Relaxed structures: Hg0.125Mg0.875S/Hg0.0625Zn0.9375Se on GaAs(001)

Each layer is strained to the substrate's lattice, and an alloy is one quasirandom cell.

A superlattice of the two layers (Hg6Mg20S24Se24Zn22), relaxed in r2SCAN:
96
Lattice="7.9917 0 0 0 7.9917 0 0 0 34.3079" pbc="T T T"
Hg 0.035 7.97 0.699
Mg 3.986 7.987 0.742
Mg 0.018 3.997 0.78
Mg 3.979 4.004 0.8
S 6.003 4.087 2.147
S 1.989 3.999 2.215
S 5.935 7.918 2.187
S 2.079 7.986 2.257
Mg 1.993 2.004 3.62
Hg 5.982 2.014 3.648
Mg 2.002 5.986 3.645
Mg 5.997 5.993 3.661
S 0.078 2.001 5.117
S 3.901 2.003 5.127
S 0.006 5.994 5.054
S 3.997 5.989 5.058
Mg 0.006 4.013 6.484
Mg 3.992 4.013 6.48
Mg 0.004 7.977 6.478
Mg 3.99 7.975 6.477
S 2.004 4.003 7.882
S 5.989 3.996 7.871
S 1.996 7.988 7.886
S 5.993 7.991 7.875
Mg 2.01 2 9.276
Mg 5.984 1.999 9.28
Mg 2.01 5.995 9.276
Mg 5.982 5.993 9.279
S 0.006 5.907 10.637
S 3.995 1.99 10.698
S 0.003 2.071 10.656
S 3.99 6.012 10.684
Mg 3.985 0 12.11
Mg 0.018 3.998 12.144
Mg 3.979 4.006 12.07
Hg 0.028 7.977 12.136
S 2.031 3.999 13.528
S 5.965 4.102 13.453
S 5.914 7.922 13.583
S 2.095 7.988 13.65
Mg 2.035 2.038 14.972
Hg 5.931 2.062 14.988
Mg 2.036 5.953 14.994
Mg 5.956 5.962 15.017
S 0.005 5.844 16.319
S 0.066 2.146 16.379
S 3.907 2.009 16.543
S 3.989 5.983 16.474
Hg 0.006 7.973 17.727
Zn 0.008 4.013 17.768
Zn 3.979 4.015 17.792
Zn 3.979 7.974 17.756
Se 1.985 4.008 19.217
Se 5.998 4 19.186
Se 2.102 7.984 19.305
Se 5.883 7.989 19.274
Zn 2.01 2.022 20.648
Zn 5.98 2.022 20.632
Zn 5.98 5.97 20.641
Zn 2.01 5.972 20.667
Se 7.987 1.997 22.041
Se 4 2.005 22.063
Se 4.003 5.986 22.073
Se 7.984 5.994 22.051
Zn 3.999 0.002 23.473
Zn 7.989 0.002 23.469
Zn 3.999 3.992 23.462
Zn 7.989 3.993 23.461
Se 1.999 -0.001 24.887
Se 5.994 0 24.892
Se 2.01 3.994 24.856
Se 5.982 3.994 24.862
Zn 2.023 2.013 26.281
Zn 5.97 2.013 26.284
Zn 2.023 5.976 26.282
Zn 5.97 5.976 26.284
Se 0.001 2.114 27.636
Se 0.001 5.875 27.638
Se 3.997 1.988 27.734
Se 3.997 5.998 27.737
Zn 4 3.991 29.145
Hg 0 0 29.184
Zn 0.001 3.993 29.183
Zn 3.999 7.991 29.165
Se 2.014 3.99 30.581
Se 5.983 3.992 30.588
Se 2.125 0.003 30.718
Se 5.87 0.001 30.724
Zn 2.039 5.957 32.043
Zn 2.037 2.032 32.059
Zn 5.958 2.031 32.065
Zn 5.955 5.958 32.057
Se 0.004 2.08 33.417
Se 0.009 5.892 33.392
Se 3.995 2.028 33.53
Se 3.989 5.966 33.512
